Relaxed structures from a DFT study of interstitial Si near the interface of SiO2 on Si3N4

They can include metastable forms and reference structures, such as a clean host or a free molecule. Learned potentials proposed many of the starting structures, and made any amorphous part.

A periodic cell (H11N81O75Si98, charge +4), relaxed in r2SCAN:
265
Lattice="11.3 0 0 0 11.3 0 0.0291 0.0511 25.4063" pbc="T T T"
O 6.082 10.195 0.062
Si 6.765 8.698 0.172
O 10.466 10.594 0.231
O 9.035 5.705 0.281
N 10.6 7.879 0.286
Si 3.077 9.659 0.275
N 1.639 6.42 0.385
Si 9.561 2.249 0.655
O 4.918 5.981 0.846
N 4.089 8.371 0.807
N 1.557 9.237 0.872
Si 2.022 1.208 1.014
O 10.832 3.16 1.132
Si 6.049 4.851 1.085
N 3.444 11.245 1.1
N 8.18 3.043 1.244
Si 9.898 6.655 1.202
Si 5.358 10.999 1.214
Si 3.465 3.823 1.387
N 6.157 1.077 1.611
N 9.251 0.87 1.822
O 2.782 2.403 1.76
N 5.077 3.58 1.82
N 6.569 8.041 1.794
Si 10.618 11.09 1.776
Si 7.711 1.556 2.047
Si 1.519 6.184 2.035
N 0.749 0.785 2.115
N 11.09 5.638 2.233
Si 4.96 8.417 2.329
N 2.577 4.896 2.359
N 7.058 5.318 2.435
Si 10.95 3.917 2.538
Si 1.244 9.2 2.583
Si 7.925 3.888 2.717
N 9.08 7.084 2.684
N 5.072 10.092 2.666
Si 5.479 2.189 2.78
N 10.921 9.769 2.819
Si 7.357 6.992 2.885
H 10.208 9.075 3.015
Si 3.705 11.021 3.019
N 1.508 7.575 3.091
N 7.081 2.52 3.427
H 3.701 6.851 3.514
N 0.805 3.275 3.593
N 9.511 4.092 3.573
N 2.349 10.143 3.563
N 4.312 1.247 3.714
Si 9.935 6.027 3.716
N 4.448 7.506 3.707
H 9.685 1.282 3.789
Si 0.728 1.547 3.755
Si 2.207 4.215 3.883
N 10.469 1.196 4.42
N 6.916 7.382 4.572
N 2.243 5.644 4.757
Si 1.411 7.073 4.771
N 1.938 1.099 4.912
N 11.093 6.548 4.867
N 3.283 3.521 5.017
N 8.763 5.675 5.132
Si 3.483 1.868 5.163
H 7.539 2.465 5.16
Si 5.296 7.235 5.191
Si 1.909 10.67 5.171
Si 9.15 4.005 5.443
N 0.36 10.318 5.733
Si 10.32 0.217 5.792
N 8.143 2.769 5.942
Si 3.265 5.019 5.933
Si 7.855 6.912 5.911
N 4.833 5.681 5.971
Si 10.16 6.214 6.213
N 1.993 7.748 6.248
N 3.139 10.171 6.265
N 8.969 10.612 6.361
H 5.601 10.727 6.419
N 9.307 7.598 6.582
N 5.141 8.306 6.571
N 4.173 1.567 6.707
N 10.17 4.583 6.756
Si 3.451 8.565 6.865
Si 4.337 11.169 7
H 0.733 3.27 7.088
N 10.825 0.893 7.259
N 6.98 6.533 7.323
Si 9.316 9.117 7.254
N 2.303 5.207 7.39
Si 5.761 5.288 7.41
Si 0.416 10.643 7.429
Si 7.48 2.535 7.55
N 6.071 3.566 7.597
Si 1.912 6.846 7.791
Si 7.979 10.962 7.807
N 6.816 0.936 7.91
Si 6.369 8.137 7.919
N 7.673 9.24 7.904
Si 4.697 2.569 8.114
N 0.624 3.208 8.104
N 10.821 9.374 8.119
N 1.673 0.214 8.203
Si 10.203 3.899 8.318
Si 0.555 1.47 8.448
N 3.244 7.72 8.378
N 8.953 2.769 8.499
Si 2.062 4.152 8.694
N 4.264 10.869 8.716
N 4.907 5.544 8.85
N 3.277 3.085 8.903
N 0.603 6.967 8.928
N 8.917 11.264 9.214
Si 5.697 0.402 9.284
Si 0.334 8.639 9.411
Si 4.354 7.018 9.515
N 5.677 8.13 9.516
Si 2.653 10.978 9.504
H 5.305 4.973 9.591
Si 9.424 1.55 9.658
N 5.136 1.903 9.722
N 10.262 4.886 9.669
N 1.78 9.549 9.935
N 11.141 1.441 9.994
N 1.734 4.833 10.205
H 9.505 4.731 10.326
Si 0.298 5.784 10.272
N 6.518 10.679 10.312
Si 3.609 2.316 10.477
N 2.453 1.017 10.694
Si 8.091 11.232 10.734
Si 5.926 9.16 10.896
N 8.471 1.646 11.038
N 10.978 8.699 10.967
N 3.892 6.492 11.077
H 8.86 7.077 11.063
Si 0.686 0.916 11.442
Si 2.975 5.024 11.428
Si 1.245 9.238 11.555
N 3.701 3.481 11.754
Si 10.009 7.567 11.836
N 11.214 6.272 11.88
O 7.124 8.777 11.942
N 4.516 9.191 11.931
N 0.994 10.723 12.308
N 8.756 10.802 12.264
Si 3.821 7.653 12.373
N 2.091 8.018 12.448
Si 9.12 1.215 12.562
N 10.828 1.648 12.626
O 2.254 5.409 12.827
O 5.624 4.752 12.951
Si 1.196 6.626 13
Si 7.497 9.958 13.054
N 6.14 11.078 13.057
Si 4.572 3.544 13.328
N 9.642 8.18 13.375
Si 4.656 10.266 13.357
O 3.3 11.147 13.543
O 5.449 2.242 13.615
H 10.254 8.949 13.634
O 8.08 1.658 13.736
N 4.686 7.059 13.785
Si 6.042 5.964 13.95
O 7.482 6.76 13.902
Si 1.741 10.778 13.86
Si 6.545 1.153 14.014
Si 0.159 1.929 14.185
O 1.269 3.088 14.211
O 0.852 6.893 14.557
Si 8.431 7.934 14.571
O 0.923 0.582 14.66
O 3.648 3.743 14.676
O 1.54 9.434 14.698
N 7.607 9.45 14.691
N 4.881 9.55 14.919
O 10.294 2.244 15.228
O 6.215 5.149 15.346
Si 4.546 7.925 15.286
O 6.414 0.529 15.515
Si 2.29 3.278 15.48
Si 1.553 8.034 15.503
Si 6.312 10.188 15.678
O 3.073 7.64 15.864
O 9.132 7.727 16
O 2.443 1.848 16.285
O 5.67 7.394 16.349
O 1.554 4.339 16.507
Si 6.339 5.948 16.748
Si 10.243 1.988 16.825
O 10.524 5.739 16.843
O 0.813 8.227 16.907
O 8.732 1.555 17.124
O 0.073 0.926 17.257
Si 9.315 6.724 17.254
O 6.149 9.935 17.273
Si 1.678 0.876 17.405
Si 0.231 4.628 17.447
O 7.835 6.047 17.361
O 1.967 10.553 17.517
O 10.608 3.325 17.624
O 5.444 5.131 17.778
Si 1.197 9.243 18.125
O 4.628 2.786 18.424
Si 7.939 1.781 18.505
O 7.239 3.238 18.566
Si 5.804 10.758 18.633
O 6.817 0.682 18.711
Si 5.767 3.891 18.748
O 9.688 7.436 18.674
O 11.06 9.691 18.733
O 4.349 0.145 18.78
O 2.22 1.554 18.779
O 0.617 5.078 18.945
Si 3.789 1.618 19.169
O 2.042 8.365 19.234
Si 9.967 8.789 19.518
O 9.029 1.496 19.662
O 8.54 9.499 19.772
O 5.999 9.814 19.946
O 5.71 4.566 20.217
O 3.793 6.494 20.216
Si 0.731 4.923 20.54
Si 2.472 7.413 20.483
O 3.885 2.043 20.734
O 1.793 3.733 20.82
Si 7.348 9.8 20.832
O 1.302 6.386 21.009
O 10.617 8.678 21.024
Si 4.784 5.545 21.094
Si 8.958 0.935 21.164
O 10.651 4.473 21.343
O 7.678 11.267 21.483
O 10.264 11.336 21.49
Si 3.108 3.176 21.569
O 2.889 8.406 21.731
O 8.962 2.305 22.031
O 3.95 4.494 22.024
O 5.708 6.483 22.026
O 7.226 8.683 22.018
Si 10.819 9.936 22.034
Si 10.021 3.449 22.449
O 1.085 10.24 22.359
Si 6.744 7.381 22.839
O 2.651 2.412 22.918
Si 2.152 9.177 22.911
O 11.229 2.592 23.128
O 8.026 6.475 23.295
O 10.045 9.477 23.395
O 9.205 4.205 23.655
Si 1.371 2.843 23.758
O 1.258 8.112 23.774
O 1.364 4.521 23.878
O 3.567 6.517 24.056
O 3.139 9.839 24.065
Si 8.243 5.276 24.35
N 6.033 7.795 24.378
Si 2.46 5.446 24.625
H 9.694 1.804 24.707
O 1.482 1.79 25.032
O 6.825 4.784 25.033
Si 9.86 9.313 24.957
Si 4.635 7.163 25.106
O 3.338 4.225 25.254
Si 0.976 7.954 25.332
O 8.336 9.031 25.337

A periodic cell (H11N81O75Si98, charge +4), relaxed in r2SCAN:
265
Lattice="11.3 0 0 0 11.3 0 0.0291 0.0511 25.4063" pbc="T T T"
O 6.109 10.208 0.084
Si 6.796 8.709 0.189
O 10.483 10.614 0.241
O 9.092 5.731 0.338
N 10.628 7.891 0.338
Si 3.11 9.665 0.279
N 1.655 6.414 0.363
Si 9.574 2.3 0.704
O 4.959 5.977 0.84
N 4.121 8.372 0.803
N 1.588 9.244 0.868
Si 2.056 1.216 1.019
Si 6.111 4.866 1.113
N 3.472 11.248 1.112
O 10.852 3.197 1.175
Si 5.397 11.013 1.243
N 8.204 3.09 1.325
Si 9.946 6.669 1.297
Si 3.521 3.826 1.359
N 6.196 1.086 1.658
N 9.27 0.898 1.839
O 2.835 2.408 1.752
N 5.123 3.587 1.826
N 6.611 8.05 1.804
Si 10.634 11.114 1.785
Si 1.534 6.169 2.011
N 0.778 0.795 2.111
Si 7.74 1.594 2.101
N 2.615 4.896 2.314
N 11.135 5.659 2.297
Si 4.997 8.418 2.322
N 7.084 5.355 2.47
Si 10.956 3.957 2.59
Si 1.255 9.208 2.574
N 5.089 10.089 2.68
Si 5.504 2.204 2.814
Si 7.96 3.938 2.818
N 9.132 7.116 2.769
N 10.939 9.786 2.821
Si 7.399 7.024 2.94
H 10.224 9.087 3.004
Si 3.718 11.011 3.029
N 1.509 7.573 3.052
N 7.096 2.544 3.49
H 3.727 6.857 3.505
N 0.84 3.273 3.588
N 9.561 4.107 3.647
N 2.35 10.145 3.579
N 4.328 1.232 3.73
Si 0.741 1.561 3.739
N 4.472 7.514 3.69
H 9.692 1.389 3.784
Si 2.246 4.193 3.82
Si 9.904 6.066 3.908
N 10.479 1.208 4.388
N 6.935 7.504 4.604
N 2.241 5.609 4.702
Si 1.415 7.049 4.697
N 1.932 1.113 4.915
N 3.363 3.521 4.935
N 8.556 5.657 5.02
Si 3.482 1.871 5.145
N 11.103 6.589 5.057
H 7.62 2.565 5.187
Si 5.324 7.287 5.169
Si 1.876 10.688 5.172
Si 9.13 4.183 5.555
Si 10.277 0.276 5.768
Si 3.318 5.007 5.84
N 0.319 10.359 5.754
N 4.856 5.722 5.936
Si 7.896 6.908 5.914
N 8.185 2.856 6.008
N 2.172 7.746 6.059
N 3.094 10.215 6.292
N 8.899 10.703 6.333
H 5.548 10.779 6.436
N 9.287 7.658 6.587
N 5.136 8.345 6.57
N 4.106 1.609 6.734
Si 10.568 6.55 6.726
Si 3.466 8.609 6.818
N 10.053 4.848 6.907
Si 4.28 11.215 7.012
H 0.612 3.379 7.105
N 10.766 0.971 7.242
Si 9.215 9.193 7.195
N 2.353 5.171 7.315
N 6.975 6.573 7.338
Si 5.749 5.335 7.386
Si 0.326 10.707 7.438
Si 1.958 6.832 7.53
Si 7.428 2.593 7.551
N 6.009 3.603 7.603
Si 7.917 11.034 7.784
N 6.75 0.994 7.914
Si 6.344 8.174 7.89
N 7.605 9.32 7.89
Si 4.623 2.617 8.124
N 0.528 3.299 8.124
N 0.345 7.004 8.088
N 10.664 9.5 8.146
N 1.592 0.255 8.223
N 3.164 7.706 8.333
Si 0.489 1.532 8.437
Si 10.117 3.987 8.356
N 8.88 2.853 8.548
Si 2.002 4.213 8.659
N 4.2 10.875 8.724
N 4.864 5.566 8.823
N 3.178 3.11 8.941
N 8.844 0.045 9.201
Si 0.248 8.504 9.174
Si 5.633 0.427 9.274
Si 4.303 7.036 9.47
N 5.615 8.158 9.483
Si 2.576 10.938 9.474
H 5.296 5.02 9.563
Si 9.363 1.611 9.67
N 5.05 1.918 9.719
N 1.679 9.452 9.817
N 10.184 4.817 9.858
N 11.09 1.488 9.993
N 1.67 4.899 10.227
H 9.269 4.889 10.296
N 6.457 10.708 10.308
Si 3.525 2.288 10.478
N 2.387 0.956 10.716
Si 8.028 11.274 10.713
Si 0.155 5.254 10.829
N 11.026 8.267 10.788
Si 5.878 9.17 10.861
N 8.424 1.68 11.064
N 3.881 6.493 11.054
H 8.805 6.826 11.179
Si 0.625 0.837 11.405
Si 3.007 5.034 11.432
Si 1.176 9.075 11.426
N 3.654 3.462 11.75
Si 9.973 7.397 11.859
O 7.082 8.775 11.901
N 4.475 9.174 11.913
N 11.114 6.053 12.236
N 0.875 10.56 12.212
N 8.717 10.794 12.223
Si 3.797 7.641 12.362
N 2.034 7.935 12.422
Si 9.091 1.196 12.559
N 10.809 1.596 12.609
O 2.271 5.367 12.841
O 5.573 4.759 12.937
Si 7.457 9.953 13.016
N 6.102 11.075 13.039
Si 1.225 6.573 13.137
Si 4.544 3.532 13.322
N 9.627 8.201 13.305
Si 4.621 10.254 13.335
H 10.192 9.026 13.483
O 3.226 11.079 13.457
O 5.437 2.241 13.594
O 8.064 1.63 13.746
N 4.653 7.058 13.787
Si 1.676 10.669 13.766
Si 6.024 5.966 13.937
O 7.469 6.767 13.864
Si 6.522 1.143 14.002
Si 0.153 1.865 14.167
O 1.255 3.035 14.193
Si 8.427 7.944 14.535
O 0.903 0.496 14.579
O 3.628 3.723 14.671
O 0.943 6.831 14.686
O 1.539 9.365 14.675
N 7.596 9.451 14.656
N 4.87 9.559 14.902
O 10.293 2.178 15.212
O 6.223 5.145 15.323
Si 4.557 7.935 15.292
O 6.392 0.529 15.503
Si 2.273 3.237 15.469
Si 1.593 8.034 15.584
Si 6.304 10.19 15.666
O 9.16 7.714 15.941
O 3.117 7.672 15.951
O 2.439 1.798 16.244
O 5.718 7.399 16.31
O 1.544 4.297 16.495
Si 6.368 5.947 16.727
Si 10.246 1.959 16.818
O 10.551 5.748 16.841
O 0.824 8.242 16.96
O 8.744 1.516 17.134
O 0.093 0.917 17.249
Si 9.342 6.742 17.229
O 7.866 6.054 17.326
O 6.152 9.937 17.261
Si 1.696 0.864 17.407
Si 0.229 4.611 17.446
O 1.991 10.549 17.537
O 10.585 3.319 17.586
O 5.477 5.139 17.762
Si 1.222 9.255 18.179
O 4.649 2.797 18.406
Si 7.957 1.775 18.516
O 7.26 3.237 18.545
O 9.697 7.478 18.637
Si 5.816 10.758 18.632
O 6.828 0.681 18.711
Si 5.792 3.897 18.738
O 4.363 0.154 18.762
O 2.244 1.577 18.757
O 11.088 9.715 18.777
O 0.618 5.044 18.943
Si 3.813 1.63 19.158
O 2.082 8.375 19.263
Si 9.972 8.808 19.528
O 9.038 1.505 19.682
O 8.545 9.52 19.763
O 6.009 9.817 19.943
O 5.743 4.572 20.204
O 3.838 6.5 20.242
Si 0.757 4.912 20.543
Si 2.511 7.41 20.509
O 3.917 2.047 20.721
O 1.836 3.738 20.808
Si 7.358 9.809 20.838
O 1.33 6.381 20.993
O 10.601 8.671 21.037
Si 4.833 5.543 21.11
Si 8.969 0.945 21.19
O 10.683 4.466 21.35
O 7.679 11.28 21.486
O 10.263 11.328 21.511
Si 3.142 3.175 21.569
O 2.917 8.4 21.755
O 3.996 4.483 22.026
O 5.777 6.461 22.041
O 7.251 8.683 22.012
O 8.984 2.318 22.053
Si 10.829 9.927 22.053
O 1.103 10.232 22.337
Si 10.051 3.459 22.475
O 2.674 2.4 22.905
Si 6.793 7.386 22.861
Si 2.169 9.183 22.923
O 11.259 2.59 23.135
O 8.088 6.509 23.336
O 10.084 9.465 23.422
O 9.26 4.239 23.678
Si 1.405 2.843 23.76
O 1.267 8.123 23.78
O 1.407 4.521 23.854
O 3.602 6.524 24.052
O 3.157 9.854 24.067
Si 8.311 5.312 24.399
N 6.065 7.811 24.383
Si 2.496 5.447 24.615
H 9.69 1.871 24.748
O 1.519 1.8 25.035
Si 9.891 9.316 24.99
O 6.89 4.806 25.058
Si 4.672 7.164 25.108
O 3.384 4.22 25.225
Si 0.994 7.957 25.34
O 8.361 9.05 25.34

A periodic cell (H11N81O75Si98, charge +4), relaxed in r2SCAN:
265
Lattice="11.3 0 0 0 11.3 0 0.0291 0.0511 25.4063" pbc="T T T"
O 6.08 10.193 0.063
Si 6.768 8.698 0.171
O 10.47 10.595 0.23
O 9.031 5.709 0.285
N 10.601 7.879 0.287
Si 3.078 9.657 0.274
N 1.639 6.419 0.379
Si 9.555 2.248 0.653
O 4.924 5.979 0.846
N 4.09 8.367 0.804
N 1.559 9.232 0.873
Si 2.022 1.209 1.016
O 10.828 3.159 1.126
Si 6.054 4.847 1.086
N 3.444 11.243 1.101
Si 9.898 6.657 1.205
Si 5.359 10.998 1.215
N 8.18 3.044 1.252
Si 3.47 3.823 1.384
N 6.16 1.074 1.613
N 9.25 0.868 1.821
O 2.782 2.407 1.762
N 5.08 3.576 1.821
N 6.572 8.039 1.792
Si 10.619 11.089 1.776
Si 1.516 6.183 2.027
N 0.749 0.783 2.114
Si 7.712 1.555 2.053
N 11.092 5.637 2.232
Si 4.963 8.416 2.323
N 2.584 4.903 2.358
N 7.057 5.317 2.442
Si 10.943 3.916 2.532
Si 1.244 9.198 2.584
Si 7.925 3.886 2.729
N 9.082 7.082 2.688
N 5.072 10.087 2.666
Si 5.481 2.184 2.783
N 10.921 9.765 2.816
Si 7.36 6.991 2.884
H 10.206 9.077 3.025
Si 3.703 11.014 3.021
N 1.513 7.569 3.091
N 7.08 2.517 3.434
H 3.71 6.846 3.501
N 0.802 3.271 3.581
N 9.515 4.098 3.576
N 2.348 10.137 3.566
N 4.316 1.236 3.712
Si 9.93 6.021 3.722
N 4.449 7.506 3.704
H 9.683 1.275 3.781
Si 0.724 1.544 3.756
Si 2.197 4.203 3.863
N 10.465 1.194 4.414
N 6.92 7.386 4.572
N 2.223 5.623 4.771
Si 1.402 7.072 4.764
N 1.942 1.098 4.901
N 11.088 6.551 4.872
N 3.313 3.515 4.969
N 8.76 5.67 5.142
Si 3.485 1.858 5.156
H 7.548 2.478 5.176
Si 5.304 7.254 5.183
Si 1.899 10.672 5.174
Si 9.178 4.004 5.465
N 0.354 10.324 5.737
Si 10.311 0.228 5.796
Si 3.333 4.999 5.857
Si 7.855 6.914 5.915
N 8.157 2.777 5.955
N 4.855 5.686 5.968
Si 10.146 6.219 6.221
N 1.987 7.742 6.245
N 3.139 10.168 6.259
N 8.953 10.615 6.345
H 5.594 10.736 6.412
N 9.301 7.609 6.578
N 5.137 8.305 6.567
N 4.17 1.577 6.703
N 10.205 4.595 6.762
H 1.34 4.887 6.817
Si 3.453 8.568 6.855
Si 4.331 11.176 6.998
Si 9.309 9.131 7.247
N 10.801 0.892 7.265
N 2.188 5.159 7.336
N 6.977 6.537 7.329
Si 5.778 5.283 7.42
Si 0.404 10.672 7.437
Si 7.508 2.542 7.57
N 6.083 3.57 7.605
Si 1.879 6.902 7.807
Si 7.963 10.966 7.792
N 6.809 0.946 7.906
Si 6.367 8.14 7.921
N 7.659 9.243 7.888
Si 4.704 2.571 8.116
N 10.812 9.386 8.114
N 1.675 0.244 8.18
N 0.602 3.205 8.247
Si 10.285 3.868 8.327
Si 0.551 1.521 8.429
N 3.249 7.691 8.365
N 8.982 2.765 8.503
N 4.26 10.869 8.709
Si 1.972 4.048 8.755
N 4.864 5.54 8.822
N 3.305 3.125 8.913
N 0.582 6.985 8.92
N 8.891 11.244 9.202
Si 5.694 0.4 9.281
Si 0.315 8.665 9.411
Si 4.356 7.01 9.525
N 5.671 8.125 9.515
Si 2.638 11 9.486
Si 9.431 1.521 9.649
H 5.203 4.924 9.556
N 10.24 4.928 9.648
N 5.137 1.9 9.721
N 1.776 9.558 9.92
N 11.125 1.323 9.987
N 1.748 4.888 10.207
H 9.441 4.818 10.26
Si 0.276 5.786 10.282
N 6.505 10.673 10.312
Si 3.615 2.319 10.481
N 2.455 1.026 10.685
Si 8.082 11.222 10.726
Si 5.918 9.159 10.899
N 8.464 1.632 11.025
N 10.981 8.706 10.972
N 3.913 6.492 11.087
H 8.857 7.097 11.067
Si 0.672 0.895 11.431
Si 2.978 5.034 11.435
Si 1.257 9.239 11.549
N 3.702 3.488 11.755
Si 10.008 7.578 11.844
N 11.209 6.281 11.889
O 7.115 8.771 11.943
N 4.512 9.193 11.936
N 1.012 10.717 12.311
N 8.752 10.792 12.257
Si 3.827 7.655 12.381
N 2.096 8.014 12.44
Si 9.116 1.208 12.548
N 10.822 1.635 12.621
O 2.256 5.415 12.835
O 5.625 4.754 12.958
Si 1.196 6.63 13.003
Si 7.495 9.955 13.053
N 6.14 11.078 13.056
Si 4.572 3.546 13.329
N 9.643 8.189 13.383
Si 4.656 10.271 13.36
O 3.308 11.162 13.549
O 5.449 2.243 13.611
H 10.25 8.962 13.641
O 8.08 1.656 13.726
N 4.69 7.062 13.793
O 7.485 6.762 13.91
Si 1.75 10.781 13.861
Si 6.546 1.155 14.009
Si 6.045 5.965 13.956
Si 0.154 1.921 14.179
O 1.264 3.082 14.207
O 0.858 6.901 14.559
Si 8.431 7.94 14.577
O 0.92 0.576 14.661
O 3.645 3.742 14.676
O 1.567 9.435 14.699
N 7.606 9.453 14.692
N 4.881 9.554 14.924
O 10.29 2.236 15.224
Si 4.55 7.928 15.294
O 6.216 5.151 15.353
O 6.415 0.534 15.512
Si 2.285 3.275 15.475
Si 1.563 8.037 15.507
Si 6.313 10.194 15.677
O 3.08 7.637 15.877
O 9.129 7.735 16.008
O 2.443 1.847 16.282
O 5.677 7.399 16.356
O 1.549 4.336 16.502
Si 10.24 1.987 16.821
O 10.528 5.747 16.843
Si 6.342 5.952 16.754
O 0.814 8.234 16.906
O 8.731 1.55 17.127
O 0.072 0.931 17.261
Si 9.317 6.727 17.257
O 6.154 9.942 17.274
Si 1.677 0.88 17.404
Si 0.228 4.628 17.443
O 7.838 6.048 17.367
O 1.967 10.558 17.52
O 10.597 3.329 17.614
O 5.446 5.138 17.785
Si 1.198 9.247 18.125
O 4.63 2.788 18.422
Si 7.941 1.783 18.507
O 7.241 3.241 18.565
Si 5.806 10.762 18.634
O 6.817 0.687 18.721
Si 5.769 3.893 18.748
O 9.691 7.436 18.679
O 11.061 9.695 18.736
O 4.35 0.147 18.779
O 2.221 1.559 18.778
O 0.614 5.07 18.943
Si 3.79 1.62 19.166
O 2.043 8.366 19.233
Si 9.969 8.792 19.519
O 9.03 1.501 19.666
O 8.542 9.502 19.774
O 6 9.816 19.947
O 5.711 4.563 20.22
O 3.794 6.494 20.216
Si 0.731 4.92 20.537
Si 2.472 7.412 20.48
O 3.888 2.045 20.733
O 1.793 3.732 20.822
Si 7.349 9.802 20.832
O 1.302 6.385 21.004
O 10.619 8.68 21.026
Si 4.785 5.544 21.094
Si 8.958 0.938 21.167
O 10.652 4.472 21.345
O 7.679 11.268 21.486
O 10.264 11.34 21.493
Si 3.109 3.176 21.567
O 2.888 8.405 21.73
O 8.961 2.306 22.037
O 3.949 4.494 22.026
O 5.708 6.482 22.027
O 7.227 8.683 22.018
Si 10.82 9.939 22.034
O 1.086 10.244 22.362
Si 10.022 3.449 22.451
Si 6.746 7.381 22.837
O 2.653 2.409 22.917
Si 2.152 9.178 22.909
O 11.229 2.59 23.131
O 8.028 6.474 23.295
O 10.046 9.478 23.396
O 9.212 4.206 23.66
Si 1.373 2.84 23.756
O 1.257 8.112 23.772
O 1.367 4.518 23.875
O 3.57 6.516 24.055
O 3.14 9.838 24.065
Si 8.245 5.277 24.351
N 6.037 7.793 24.378
Si 2.462 5.444 24.62
H 9.68 1.802 24.704
O 1.486 1.79 25.033
O 6.828 4.78 25.034
Si 9.862 9.315 24.958
Si 4.639 7.16 25.104
O 3.34 4.225 25.253
Si 0.976 7.954 25.329
O 8.338 9.035 25.341
